Relaxed structures: amorphous La61Al29Ba10 oxide

A learned potential made each cell by melting and quenching, and DFT then relaxed it at 0 K.

A cell of the glass, with its volume free (Al12Ba4La24O58), relaxed in r2SCAN+rVV10:
98
Lattice="11.6829 0 0 0 11.6829 0 0 0 11.6829" pbc="T T T"
Al 4.363 2.759 0.187
O 6.196 9.32 0.181
Al 10.791 4.173 0.283
Ba 11.352 8.205 0.271
O 4.511 6.733 0.39
Ba 7.542 3.367 0.519
O 0.103 2.8 0.858
O 4.953 4.176 1.005
O 7.149 6.082 0.979
La 3.671 8.777 1.116
La 2.106 0.514 1.171
O 4.25 1.561 1.434
O 9.755 4.969 1.501
Al 5.462 5.793 1.496
Al 8.661 6.307 1.887
O 9.36 7.894 1.876
O 9.192 1.745 2.046
O 6.926 11.635 2.035
O 1.935 4.555 2.055
La 7.455 9.302 2.088
O 11.488 11.255 2.072
Al 0.878 3.184 2.396
O 1.379 7.853 2.367
O 2.697 10.424 2.476
Al 7.736 1.243 2.902
O 5.358 8.778 2.922
O 1.783 1.882 3.127
O 5.055 5.741 3.199
O 6.867 2.727 3.333
La 3.929 3.577 3.288
O 11.349 3.467 3.646
La 0.89 6.043 3.604
O 8.177 6.052 3.567
Ba 4.698 11.308 3.682
La 10.844 0.924 3.835
La 0.947 9.698 3.755
La 9.014 3.984 3.991
O 8.36 0.835 4.514
O 7.694 8.909 4.478
La 5.785 7.363 4.689
O 4.357 2.012 4.885
O 2.361 4.846 5.008
O 0.292 7.82 5.146
O 10.5 5.429 5.197
La 9.396 7.394 5.214
O 10.562 10.628 5.195
O 2.563 10.562 5.363
La 6.428 2.073 5.882
La 8.207 10.649 5.878
O 0.214 1.477 5.974
O 3.813 7.881 6.059
O 5.922 11.109 6.064
La 0.374 3.865 6.154
La 2.673 1.172 6.294
O 8.2 3.679 6.268
O 7.458 6.61 6.375
Al 3.009 9.369 6.59
Al 0.437 7.72 6.902
O 5.661 4.355 7.024
La 3.231 5.779 7.039
Al 7.329 5.024 7.109
O 1.466 9.027 7.424
O 0.922 6.138 7.496
La 11.331 11.282 7.459
O 7.927 0.86 7.602
O 2.392 3.23 7.647
O 10.467 7.917 7.553
O 4.767 1.253 7.675
Al 5.237 11.217 7.702
O 3.847 10.182 7.893
O 11.031 3.74 8.215
O 1.638 0.404 8.266
O 8.927 10.131 8.254
La 9.009 2.67 8.641
O 8.085 4.996 8.73
La 4.535 3.257 8.864
La 10.414 5.814 9.04
Al 9.926 8.886 8.981
Al 7.928 11.405 8.975
O 10.615 1.084 9.07
O 6.278 10.812 9.062
O 3.842 5.526 9.259
La 0.983 2.294 9.494
O 11.308 9.701 9.66
La 2.057 10.12 9.705
O 9.275 7.692 10.065
Ba 6.584 7.383 10.224
O 8.222 0.419 10.556
O 5.647 2.299 10.739
O 2.967 3.077 10.842
O 9.748 3.264 10.872
O 0.858 0.377 10.96
O 0.011 5.401 11.043
O 2.135 8.047 11.029
La 2.582 5.698 11.188
O 3.58 10.769 11.401
La 5.804 11.553 11.39
La 10.341 0.76 11.652

A cell of the glass, with its volume free (Al11Ba4La25O58), relaxed in r2SCAN+rVV10:
98
Lattice="11.7285 0 0 0 11.7285 0 0 0 11.7285" pbc="T T T"
La 2.198 7.468 0.052
O 9.47 0.016 0.21
O 4.736 10.59 0.204
O 5.746 4.185 0.29
Ba 7.813 7.185 0.536
Al 9.056 1.651 0.683
O 4.508 7.829 0.735
O 10.578 2.561 0.81
O 2.883 5.12 0.88
O 1.389 9.875 1.112
Ba 5.57 1.618 1.278
O 9.795 8.755 1.417
O 7.069 9.734 1.426
O 1.513 1.196 1.612
O 9.748 5.687 1.596
O 0.97 6.693 1.929
Al 0.166 2.261 1.985
O 8.274 1.348 2.252
Al 1.794 5.19 2.254
La 5.024 5.484 2.287
La 4.98 9.578 2.525
O 0.788 3.794 2.635
La 8.823 10.558 2.643
O 7.242 5.818 2.802
Al 8.841 5.182 3.013
La 10.939 7.615 3.101
O 5.095 3.236 3.224
O 11.044 1.422 3.294
La 1.117 11.092 3.267
Al 9.376 1.882 3.517
O 5.135 0.096 3.607
O 2.926 5.297 3.594
O 9.167 3.582 3.665
O 4.988 7.579 3.735
O 2.897 9.692 3.942
O 10.948 9.978 3.922
La 3.032 2.97 4.316
O 9.606 6.107 4.325
O 8.162 9.535 4.425
La 6.298 1.788 4.765
O 8.729 1.016 4.898
La 2.937 7.423 4.902
O 2.109 0.796 5.012
La 11.169 4.277 4.996
O 0.523 6.906 5.087
Ba 7.306 7.362 5.103
La 3.866 11.019 5.675
O 1.465 3.61 5.926
La 9.748 10.304 6.037
O 4.581 2.697 6.099
O 5.873 0.237 6.543
Al 8.892 1.823 6.475
O 3.897 6.032 6.55
Al 11.326 7.06 6.574
O 10.474 2.526 6.659
O 7.678 3.097 6.673
O 9.956 8.114 6.785
O 3.41 8.966 6.829
O 11.004 5.382 7.024
La 1.153 1.498 7.052
O 7.455 9.58 7.284
O 11.69 11.14 7.256
La 5.586 4.497 7.351
O 8.615 0.397 7.488
Al 7.057 11.244 7.611
O 6.894 6.41 7.651
O 2.891 0.031 7.786
La 2.004 5.066 7.771
O 0.789 7.416 7.858
La 9.215 4.488 8.247
La 4.748 7.715 8.275
La 1.573 9.81 8.416
La 4.623 1.39 8.596
O 2.689 3.056 8.578
La 8.397 8.029 8.705
O 3.983 5.753 9.184
O 6.329 11.601 9.162
Ba 10.349 0.839 9.407
O 5.931 3.399 9.383
Al 0.092 6.985 9.439
O 10.531 3.337 9.557
O 10.146 6.548 9.589
O 3.43 8.894 10.035
O 9.121 9.74 10.038
O 1.04 5.712 10.207
O 0.783 11.329 10.157
O 0.539 8.418 10.311
O 6.288 8.609 10.255
O 8.253 4.867 10.534
La 3.673 4.024 10.695
Al 6.971 3.703 10.817
O 3.947 1.666 10.92
La 7.327 10.795 11.022
Al 4.805 8.995 11.152
O 7.748 2.169 11.366
La 10.639 4.732 11.373
La 11.02 9.893 11.544
La 2.521 11.654 11.581

A cell of the glass, with its volume free (Al12Ba4La24O58), relaxed in r2SCAN+rVV10:
98
Lattice="11.5759 0 0 0 11.5759 0 0 0 11.5759" pbc="T T T"
O 8.877 8.41 0.046
O 3.724 10.463 0.08
La 3.21 1.257 0.347
O 0.94 5.455 0.32
La 6.813 7.356 0.347
La 2.905 8.387 0.35
La 3.343 5.237 0.704
La 10.908 7.233 0.719
O 0.876 2.785 0.836
O 10.102 1.347 1.085
O 1.242 0.084 1.283
Ba 8.34 3.883 1.28
O 10.903 9.678 1.345
La 8.739 10.377 1.33
O 4.635 7.257 1.461
O 6.743 0.707 1.618
Al 0.516 4.334 1.589
Al 0.192 1.431 1.71
O 1.561 7.897 2.248
O 10.611 4.754 2.432
O 7.455 6.175 2.363
Ba 4.948 10.417 2.577
O 3.42 1.916 2.719
O 4.612 4.399 2.666
O 1.892 4.591 2.677
O 7.249 9.183 2.757
La 0.689 9.947 3.16
Al 3.194 3.582 3.31
O 0.273 1.644 3.436
Ba 6.038 2.089 3.611
La 5.293 6.476 3.62
O 10.766 7.97 3.909
La 9.059 6.326 4.029
O 2.846 10.379 4.033
O 8.046 3.713 4.216
La 1.136 6.523 4.22
La 10.368 3.037 4.49
Al 7.134 9.199 4.523
La 2.367 1.049 4.841
O 5.491 8.605 4.88
O 2.922 3.474 5.018
O 3.314 6.597 4.99
O 10.944 5.158 5.23
O 7.358 10.786 5.203
O 4.68 0.93 5.373
O 8.185 8.074 5.384
O 0.046 10.975 5.408
O 5.779 5.256 5.613
Al 7.202 4.222 5.719
La 3.422 9.123 5.983
O 1.188 8.219 6.053
La 10.512 9.029 6.084
O 8.326 5.448 6.293
O 6.649 2.776 6.564
O 10.104 2.6 6.727
La 3.449 4.99 6.672
Al 5.393 1.511 6.833
Al 7.426 10.761 6.941
O 1.743 1.514 7.069
La 6.781 7.04 7.225
La 11.357 0.455 7.521
La 10.351 5.111 7.474
O 9.067 11.072 7.507
O 6.452 0.429 7.754
O 1.2 5.35 7.849
O 3.656 7.649 7.819
O 3.523 10.912 7.846
O 10.39 7.431 7.874
O 6.955 9.339 7.89
O 4.231 2.187 8.007
Al 2.919 0.954 8.249
La 8.423 1.978 8.196
La 1.176 7.635 8.493
O 11.523 9.926 8.534
O 5.058 5.473 8.558
O 8.286 4.166 8.824
Al 4.293 6.899 9.28
O 7.818 6.982 9.315
La 9.019 9.148 9.356
La 5.184 10.355 9.502
O 10.544 1.867 9.59
La 5.563 3.417 9.706
O 2.047 0.924 9.802
Ba 1.06 3.539 9.852
Al 8.187 5.42 10.034
O 5.161 8.097 10.224
O 2.947 6.564 10.319
O 5.274 1.151 10.634
O 9.746 11.066 10.692
O 7.972 1.77 10.773
O 0.745 8.364 10.779
La 0.446 10.653 10.813
O 3.64 3.467 10.939
Al 9.66 1.232 10.95
O 7.029 10.542 11.022
O 6.743 5.031 11.07
O 9.526 5.523 11.148
Al 6.732 0.666 11.449

A cell of the glass, with its volume free (Al12Ba4La26O61), relaxed in r2SCAN+rVV10:
103
Lattice="11.9352 0 0 0 11.9352 0 0 0 11.9352" pbc="T T T"
O 11.468 0.285 0.025
O 8.207 9.027 0.035
O 8.638 1.069 0.22
O 4.438 5.873 0.172
O 4.197 10.096 0.504
O 0.895 4.007 0.694
La 0.908 6.524 0.665
O 11.483 8.918 0.707
La 1.73 10.026 0.69
La 4.78 0.439 1.079
Al 10.104 0.671 1.077
La 6.699 4.878 1.068
La 4.811 8.012 1.285
La 1.164 1.754 1.41
O 3.516 2.519 1.496
O 7.103 7.064 1.618
O 2.431 7.998 1.692
Al 7.95 8.588 1.759
La 10.447 4.295 1.922
O 2.602 11.835 1.871
Al 10.79 9.743 2.124
O 9.751 11.236 2.132
O 10.751 1.915 2.157
O 8.312 4.045 2.394
O 6.713 9.499 2.682
O 0.068 6.022 2.818
O 9.436 8.682 2.793
O 0.304 10.298 3.007
O 5.475 0.775 3.209
O 5.642 4.135 3.219
O 4.602 6.942 3.507
La 7.451 11.615 3.68
O 1.438 1.699 3.765
La 3.892 2.524 3.811
Ba 2.161 7.259 4.103
La 2.286 11.281 4.106
La 10.778 0.573 4.32
Al 5.024 5.403 4.254
O 10.026 4.887 4.519
Al 11.32 6.062 4.451
La 7.837 3.819 4.617
Al 9.546 8.652 4.601
O 8.518 1.397 4.816
La 6.042 8.302 4.83
O 3.554 4.688 4.946
O 10.987 7.723 4.922
O 9.718 10.321 5.202
O 6.314 5.772 5.365
O 3.287 9.352 5.403
O 3.413 0.979 5.59
O 8.227 8.048 5.612
O 6.565 10.64 5.57
O 0.608 11.663 5.64
O 0.577 5.596 5.693
O 10.937 2.18 6.096
La 1.28 1.828 6.42
Ba 0.214 9.414 6.501
La 4.999 11.849 6.889
O 8.441 3.963 6.971
La 10.757 4.405 6.98
La 2.617 5.138 7.043
Al 3.666 8.706 7.014
O 6.282 1.773 7.074
O 5.366 8.283 7.135
La 8.094 9.857 7.267
La 8.781 1.643 7.416
O 2.658 7.35 7.486
Ba 7.171 6.18 7.73
O 1.03 3.826 7.932
O 3.194 9.93 8.215
O 1.413 0.665 8.35
O 9.482 11.421 8.473
O 6.533 10.944 8.628
O 4.523 4.83 8.766
O 10.726 2.307 8.991
La 5.704 2.71 9.038
O 0.214 9.8 9.01
O 4.187 0.966 9.126
O 10.25 5.408 9.197
O 8.238 8.575 9.276
Al 1.892 9.802 9.429
La 11.441 0.24 9.574
O 7.813 1.793 9.629
Al 2.535 0.869 9.655
La 3.773 6.819 9.875
La 4.792 10.321 10.149
La 0.149 3.859 10.151
Ba 10.628 8.176 10.318
O 1.954 5.486 10.518
O 2.295 11.228 10.464
La 8.072 11.272 10.48
O 2.263 8.526 10.584
O 1.96 2.139 10.716
Al 9.366 5.314 10.731
O 7.877 6.237 10.744
Al 7.437 7.942 10.747
O 5.687 8.157 10.709
Al 7.932 2.421 11.268
O 6.118 11.756 11.293
O 6.22 2.977 11.521
O 8.982 3.804 11.527
La 3.388 3.884 11.634
O 10.682 5.864 11.816

A cell of the glass, with its volume free (Al12Ba4La24O58), relaxed in r2SCAN+rVV10:
98
Lattice="11.6629 0 0 0 11.6629 0 0 0 11.6629" pbc="T T T"
O 9.541 8.804 0.084
O 2.44 3.25 0.246
O 8.156 5.695 0.298
O 5.233 0.764 0.522
La 0.536 2.04 0.672
Al 9.057 10.377 0.746
O 10.729 3.84 0.81
O 10.576 11.458 0.87
Al 3.944 11.333 1.029
Ba 7.485 2.085 1.059
O 2.328 0.393 1.237
Al 11.102 5.496 1.194
O 1.21 5.573 1.397
Al 1.806 7.202 1.417
O 3.551 7.3 1.5
Ba 4.17 4.763 1.583
La 0.721 10.114 1.554
O 7.781 10.167 1.959
O 4.235 10.597 2.607
O 1.208 8.179 2.699
O 6.441 4.133 2.827
O 10.567 5.947 2.768
O 10.335 9.508 2.799
O 0.444 1.903 3.086
Al 8.634 9.291 3.181
La 8.413 5.201 3.4
O 8.236 1.36 3.533
O 3.032 3.548 3.642
O 8.196 7.664 3.616
La 2.604 1.021 3.71
La 0.9 4.268 3.803
La 3.307 8.68 3.806
O 1.374 10.698 3.781
La 6.357 11.368 3.826
La 10.527 0.052 3.999
La 11.138 7.732 4.344
O 8.394 10.363 4.535
O 4.805 1.401 4.554
O 1.431 6.397 4.695
O 5.434 8.285 4.688
O 9.634 3.551 4.793
La 5.263 3.821 4.78
Al 7.007 7.579 4.942
Al 8.554 2.155 5.071
O 7.038 5.822 5.256
O 10.996 9.849 5.586
O 10.077 6.04 5.724
O 7.077 2.652 5.94
O 9.535 0.983 6.005
O 5.868 10.867 6.074
O 0.52 4.016 6.225
Al 10.447 4.362 6.17
O 2.819 8.65 6.16
O 2.197 0.77 6.31
O 7.699 8.3 6.418
O 4.047 4.949 6.487
La 1.21 10.284 6.808
La 8.9 10.343 6.829
La 4.61 0.913 6.873
La 2.026 6.21 6.866
La 5.101 8.918 7.095
La 8.309 6.19 7.352
O 9.597 4.028 7.67
La 1.197 2.343 7.917
O 6.098 6.892 8.046
La 7.729 2.38 8.209
O 10.86 10.099 8.339
O 0.257 6.586 8.431
O 4.192 10.843 8.38
O 7.884 0.062 8.476
La 4.866 4.893 8.578
O 5.498 2 8.799
O 2.846 3.521 8.849
O 1.934 9.425 9.131
O 3.29 6.496 9.183
O 7.356 4.709 9.308
O 2.089 0.708 9.553
Al 6.678 7.499 9.593
Al 2.877 10.818 9.564
O 8.441 7.341 9.697
La 11.542 8.356 9.72
O 5.892 9.03 9.663
Ba 10.172 0.385 9.897
O 11.62 2.788 9.857
La 9.836 4.256 10.141
La 6.305 11.241 10.108
O 8.663 2.432 10.408
Ba 1.467 5.119 10.36
La 3.884 2.132 10.632
O 5.793 6.533 10.784
La 3.805 8.057 10.806
Al 6.788 5.077 10.984
O 3.718 10.469 11.129
O 5.632 3.81 11.346
O 8.168 11.36 11.283
O 10.671 6.374 11.366
Al 9.058 7.161 11.377
O 1.438 8.129 11.631

A cell of the glass, with its volume free (Al11Ba4La25O58), relaxed in r2SCAN+rVV10:
98
Lattice="11.5459 0 0 0 11.5459 0 0 0 11.5459" pbc="T T T"
O 9.606 5.677 0.195
O 3.405 2.869 0.257
O 4.53 9.59 0.345
O 6.231 5.965 0.447
O 1.591 4.947 0.45
La 3.997 7.08 0.489
O 7.971 3.498 0.914
Ba 10.104 9.941 1.097
O 5.997 1.432 1.261
O 11.429 7.779 1.31
Al 2.789 4.041 1.403
La 1.237 1.121 1.598
O 8.323 7.812 1.753
O 3.538 0.553 1.947
La 8.428 1.437 1.991
O 4.004 5.142 2.001
La 8.035 5.535 2.121
La 6.77 9.43 2.23
O 2.548 7.762 2.289
O 10.728 1.05 2.443
O 1.877 3.184 2.621
Al 0.937 8.373 2.551
Al 5.053 1.182 2.74
O 5.048 8.075 2.704
O 0.924 10.126 2.718
Ba 0.375 5.326 2.807
La 3.462 9.97 2.919
O 8.72 10.684 3.248
O 5.577 11.208 3.494
O 4.825 2.545 3.828
O 9.599 4.701 3.758
La 4.134 6.444 4.022
O 7.697 1.815 4.052
O 0.484 7.641 4.083
O 6.589 5.984 4.234
Ba 9.495 7.906 4.245
O 2.064 0.578 4.442
La 11.057 0.188 4.584
La 2.685 2.822 4.774
O 2.261 5.17 4.847
O 7.012 8.931 4.81
O 11.461 2.586 5.044
La 6.674 3.594 5.031
Al 10.323 3.922 5.172
La 7.39 11.321 5.216
O 3.165 9.585 5.256
Al 6.778 7.31 5.449
O 10.603 9.464 5.847
Al 2.725 11.233 5.803
La 1.199 8.544 6.05
O 11.265 5.148 6.134
O 9.469 0.72 6.319
O 8.976 3.604 6.303
O 5.255 7.322 6.337
O 8.197 6.954 6.423
Al 1.49 5.11 6.457
O 4.14 0.265 6.628
O 5.122 4.118 6.608
O 1.296 11.047 6.827
O 6.863 1.73 6.883
Al 8.57 2.059 7.067
O 2.059 3.605 7.218
O 2.04 6.554 7.285
La 5.153 9.589 7.273
Ba 0.062 1.991 7.644
O 7.532 10.323 7.693
La 9.45 5.654 7.811
La 4.676 2.211 7.94
La 9.758 9.561 7.927
O 3.183 8.975 8.25
La 5.456 5.82 8.251
O 9.039 2.22 8.744
Al 2.189 7.603 8.677
O 0.636 8.501 8.68
O 10.864 11.338 9.038
La 1.734 10.7 9.13
O 7.596 5.263 9.251
O 9.617 7.586 9.307
O 2.78 1.338 9.389
O 11.232 4.825 9.362
O 5.267 10.777 9.446
La 7.579 0.308 9.546
O 4.366 4.288 9.531
O 5.651 7.879 9.718
La 2.028 3.776 9.915
O 5.945 1.88 9.958
O 2.457 6.816 10.178
Al 5.643 9.445 10.521
Al 10.924 0.644 10.578
O 0.058 2.263 10.699
La 9.571 3.592 10.652
La 0.006 6.734 10.759
La 7.847 7.226 10.769
La 4.276 0.641 11.208
O 7.288 9.736 11.155
O 9.302 0.673 11.272
O 0.64 11.189 11.347
La 5.749 3.718 11.48
